Trigonal Ag2MnSO6 from first principles

This crystal was modelled from Ag2MnTeO6 (R3; itself a constructed crystal) by replacing Te by S.

How was it computed?
We optimised the atoms and lattice with plane-wave r2SCAN in VASP, keeping the symmetry. We then ran the hybrid HSE06 (VASP) on the result. For comparison we relaxed it with PBEsol (VASP).

Computing times, on virtual CPUs of a shared Intel Xeon server
Method | k-points | One run
r2SCAN (VASP) | 6×6×6 | not given
PBEsol (VASP) | 6×6×6 | not given
LAK (VASP) | 6×6×6 | not given
PBE0-1/3 (VASP) | 3×3×3 | not given
HSE06 (VASP) | 3×3×3 | not given
PBEsol+DMFT (w2dynamics) | 8×8×8 | 10 min on 8 CPUs
One run is the wall time to compute the 10-atom cell from scratch, at fixed geometry with those k-points, plus any analysis of its bands, orbitals and charges, which differs between methods. DMFT's k-points and times are for primitive cells, which can have fewer atoms, and one run covers its bands and all the iterations of its loop.

The formation energy's elemental references include antiferromagnetic fcc Mn and the S8 molecule. The spins were started parallel, and another order may lie lower.

Where are the atoms?
{"space_group": "R3 (No. 146, hexagonal axes)", "abc_angstrom": [4.8, 4.8, 16.82], "angles": [90, 90, 120], "sites": [["O", "9b", 0.3963, 0.0316, 0.0838], ["O", "9b", 0.638, 0.0348, 0.1986], ["Mn", "3a", 0, 0, 0.4761], ["Ag", "3a", 0, 0, 0.9953], ["Ag", "3a", 0, 0, 0.2863], ["S", "3a", 0, 0, 0.8062]]}

What does the calculation predict?
Property | Method and value
Band gap (eV) | r2SCAN gives 1.34, HSE06 gives 2.63, PBEsol gives 0.54
Formation energy (eV/atom) | r2SCAN gives −1.025, PBEsol gives −0.933
Spin moment per atom (μB) | r2SCAN gives 0.30, HSE06 gives 0.30, PBEsol gives 0.30
Volume per atom (Å³) | r2SCAN gives 11.19, PBEsol gives 11.01

PBE0-1/3 typically makes a semiconductor's gap 1.1 eV too wide. The hybrid PBE0-1/3 in the program VASP disagrees on the band gap, giving 4.26 eV. Dynamical mean-field theory (PBEsol+DMFT in w2dynamics; U = 6.8 eV and J = 0.76 eV on Mn d; a static U of 8 eV on O p and 3 eV on S p) describes the paramagnet at 600 K. Such results depend on U and J, and a gap is typically 0.6 eV off. The paramagnet is an insulator, whose states are 4% Mn d just below the gap and 74% just above. It has a gap of about 1.9 eV and unscreened d moments of up to 3.0 μB.

What is known of its stability?
At 0 K, the machine-learned potential SevenNet-0+D3(BJ) finds no imaginary vibration in a supercell of 80 atoms.